Relaxed structures from a DFT study of one Na atom on free-standing graphene with a single C vacancy whose 3 rim atoms are replaced by N

They can include metastable forms and reference structures, such as a clean host or a free molecule. Learned potentials proposed many of the starting structures, and made any amorphous part.

A slab (C68N3Na), relaxed in r2SCAN+rVV10:
72
Lattice="14.7285 0 0 -7.3642 12.7552 0 0 0 14" pbc="T T F"
C 7.363 0.001 6.023
C -2.457 5.671 6.012
C -0.001 5.679 5.996
C 2.455 5.671 6.012
C -1.23 6.38 5.984
C 1.227 6.38 5.984
C 3.682 6.377 6.022
C 11.044 6.377 6.022
C -3.683 7.793 6.017
C -1.229 7.795 5.967
C 1.226 7.795 5.967
C 3.68 7.793 6.016
C -2.455 8.501 5.989
C -0.001 8.504 5.96
C 2.452 8.501 5.988
C -2.447 9.916 6.005
C -0.001 9.92 5.969
C 2.445 9.915 6.004
C -1.226 10.629 5.989
C 1.223 10.629 5.988
C -1.226 12.047 6.017
C 1.224 12.047 6.016
C 4.912 -0.001 6.064
C 9.813 -0.001 6.062
C 4.896 1.415 6.095
C 7.363 1.418 6.052
C 9.83 1.415 6.094
C 3.649 2.107 6.145
C 6.128 2.125 6.071
C 8.598 2.125 6.07
C 11.078 2.107 6.144
C 3.673 3.534 6.092
C 6.134 3.542 6.076
C 8.592 3.542 6.076
C 11.053 3.534 6.091
C -1.227 3.562 6.092
C 1.225 3.562 6.092
C 4.904 4.246 6.069
C 9.822 4.246 6.069
C -2.458 4.256 6.057
C -0.001 4.267 6.055
C 2.455 4.256 6.057
C 7.363 4.252 6.074
C 4.909 5.669 6.051
C 7.363 5.67 6.078
C 9.817 5.668 6.051
C 6.138 6.384 6.073
C 8.587 6.384 6.073
C 6.14 7.806 6.099
C 8.587 7.806 6.1
C -4.908 8.5 6.067
C 4.905 8.5 6.065
C -4.894 9.912 6.107
C 4.892 9.912 6.104
C -3.67 10.622 6.068
C 3.668 10.621 6.066
C -3.668 12.036 6.104
C 3.665 12.036 6.101
C 2.414 1.394 6.244
C 12.312 1.394 6.241
C -1.181 2.15 6.236
C 1.178 2.151 6.237
C 7.363 8.541 6.154
C 4.911 12.701 6.248
C 7.363 9.966 6.257
C -6.093 10.659 6.257
C 6.09 10.659 6.255
C -4.914 12.701 6.251
N -0.001 1.526 6.376
N -6.043 11.992 6.403
N 6.04 11.991 6.401
Na -0.003 0.021 8.04
